Relaxed crystal structures

MoGaAs (Fdd2), relaxed in r2SCAN:
{"group": "Fdd2", "cell": {"a": 4.714, "b": 8.64, "c": 9.197}, "sites": [["Mo", "8a", 0, 0, 0], ["Ga", "8a", 0, 0, 0.3257], ["As", "8a", 0, 0, 0.64]]}

MoGa2As4 (P-6m2), relaxed in r2SCAN:
{"group": "P-6m2", "cell": {"a": 3.82, "c": 11.925}, "sites": [["Mo", "1a", 0, 0, 0], ["As", "2h", "1/3", "2/3", 0.1183], ["Ga", "2h", "1/3", "2/3", 0.3208], ["As", "2g", 0, 0, 0.3979]]}

MoGa2As4 (P-6m2), relaxed in LDA:
{"group": "P-6m2", "cell": {"a": 3.735, "c": 11.895}, "sites": [["Mo", "1a", 0, 0, 0], ["As", "2h", "1/3", "2/3", 0.1189], ["Ga", "2h", "1/3", "2/3", 0.3196], ["As", "2g", 0, 0, 0.3986]]}

GaGe2As (R3m), relaxed in r2SCAN:
{"group": "R3m", "cell": {"a": 4.014, "c": 39.326}, "sites": [["Ge", "3a", 0, 0, 0], ["As", "3a", 0, 0, 0.0624], ["Ga", "3a", 0, 0, 0.7502], ["As", "3a", 0, 0, 0.812], ["Ga", "3a", 0, 0, 0.5002], ["Ge", "3a", 0, 0, 0.5628], ["Ge", "3a", 0, 0, 0.2503], ["Ge", "3a", 0, 0, 0.3128]]}

GaGeAs2 (Cm), relaxed in r2SCAN:
{"group": "Cm", "cell": {"a": 15.292, "b": 3.873, "c": 6.94, "beta": 85.38}, "sites": [["Ga", "2a", 0.5362, 0, 0.9364], ["Ga", "2a", 0.0217, 0, 0.4034], ["As", "2a", 0.9576, 0, 0.0826], ["As", "2a", 0.4857, 0, 0.6064], ["Ge", "2a", 0.6764, 0, 0.0897], ["As", "2a", 0.18, 0, 0.3123], ["Ge", "2a", 0.8219, 0, 0.9135], ["As", "2a", 0.3277, 0, 0.6878]]}

MoGa2As4 (I-4), relaxed in r2SCAN:
{"group": "I-4", "cell": {"a": 5.551, "c": 10.951}, "sites": [["Mo", "2a", 0, 0, 0], ["Ga", "2b", 0, 0, 0.5], ["Ga", "2c", 0, 0.5, 0.25], ["As", "8g", 0.2604, 0.225, 0.1314]]}
